Relaxed crystal structures

ZrVAs (I4/mmm), relaxed in PBEsol:
{"group": "I4/mmm", "cell": {"a": 3.723, "c": 14.026}, "sites": [["V", "4c", 0, 0.5, 0], ["Zr", "4e", 0, 0, 0.3271], ["As", "4e", 0, 0, 0.1264]]}

MgTcAs (P4/nmm), relaxed in r2SCAN:
{"group": "P4/nmm", "origin": 2, "cell": {"a": 4.191, "c": 5.967}, "sites": [["Mg", "2c", 0.25, 0.25, 0.3189], ["Tc", "2a", 0.75, 0.25, 0], ["As", "2c", 0.25, 0.25, 0.7686]]}
